Relaxed point defects in Cd3BPO7 (Pna21)

Each is one defect in a periodic cell, named by the atoms that it adds and removes. Nearby atoms may have rearranged, and its site needn't be the most stable one. Unless it was free, the lattice is the bulk crystal's, which may come from another functional.

F in place of one O atom (B8Cd24FO55P8, charge +1), loosely relaxed in r2SCAN:
96
Lattice="0 0 -10.1873 0 8.8581 -5.0937 13.2637 0 0" pbc="T T T"
O 10.345 8.552 -14.381
O 2.916 8.596 -14.118
O 0.135 6.632 -13.708
O 6.779 6.684 -13.678
B 9.692 5.089 -12.823
Cd 5.37 5.175 -12.759
Cd 1.767 5.284 -12.829
Cd 8.47 8.017 -12.815
B 3.034 8.211 -12.798
Cd 11.928 8.048 -12.722
O 3.347 6.887 -12.556
O 9.98 6.396 -12.474
O 9.547 4.11 -11.858
O 3.724 4.178 -11.533
O 6.455 2.158 -11.169
O 13.118 2.217 -11.176
O 6.524 5.44 -10.767
O 13.234 7.909 -10.777
O 1.355 5.782 -10.617
O 7.897 7.58 -10.594
O 12.117 5.703 -10.545
Cd 11.423 3.611 -10.358
Cd 3.458 6.57 -10.353
O 5.396 7.645 -10.432
B 10.215 0.638 -10.287
Cd 4.839 0.83 -10.214
Cd 7.929 3.632 -10.22
B 3.602 3.778 -10.215
Cd 10.012 6.585 -10.236
Cd 1.281 0.822 -10.138
P 0.09 6.514 -10.136
P 6.666 6.818 -10.096
O 9.918 1.957 -9.999
O 3.325 2.457 -9.944
O 10.358 8.564 -9.295
O 3.704 4.714 -9.194
O 9.537 4.733 -9.088
F 2.889 8.516 -8.958
O 0.2 6.649 -8.598
O 6.779 6.653 -8.564
O 6.649 3.422 -8.289
O 0.023 0.994 -8.199
O 11.939 3.162 -8.169
O 7.81 1.233 -8.07
O 1.178 3.18 -8.057
O 5.31 1.272 -7.992
Cd 9.894 2.141 -7.756
B 9.675 5.064 -7.752
Cd 3.227 2.257 -7.702
Cd 1.816 5.253 -7.7
Cd 8.47 8 -7.733
Cd 11.973 8.073 -7.653
P 6.591 2.043 -7.619
P 13.166 2.423 -7.642
Cd 5.344 5.177 -7.586
B 3.059 8.185 -7.566
O 9.977 6.378 -7.436
O 3.345 6.897 -7.368
O 9.549 4.107 -6.763
O 2.907 0.257 -6.655
O 10.311 0.333 -6.522
O 3.682 4.071 -6.472
O 6.556 2.202 -6.078
O 13.062 2.359 -6.097
O 13.249 7.897 -5.707
O 6.569 5.398 -5.65
O 12.1 5.7 -5.5
O 1.339 5.751 -5.503
O 7.927 7.554 -5.526
O 5.422 7.591 -5.429
Cd 4.893 0.911 -5.257
B 10.198 0.665 -5.183
Cd 1.229 0.894 -5.2
Cd 11.398 3.628 -5.182
Cd 10.02 6.597 -5.2
Cd 7.987 3.629 -5.083
B 3.548 3.715 -5.147
P 0.069 6.503 -5.064
Cd 3.387 6.673 -5.055
P 6.689 6.804 -5.032
O 9.893 1.975 -4.857
O 3.252 2.386 -4.841
O 3.689 4.648 -4.135
O 9.584 4.777 -3.979
O 0.117 0.985 -3.193
O 6.684 3.408 -3.159
O 5.287 1.283 -3.01
O 11.965 3.104 -2.996
O 7.792 1.207 -2.926
O 1.202 3.197 -2.901
Cd 9.884 2.116 -2.62
Cd 3.286 2.366 -2.569
P 6.554 2.013 -2.521
P 13.225 2.369 -2.525
O 2.921 0.347 -1.622
O 10.337 0.281 -1.433
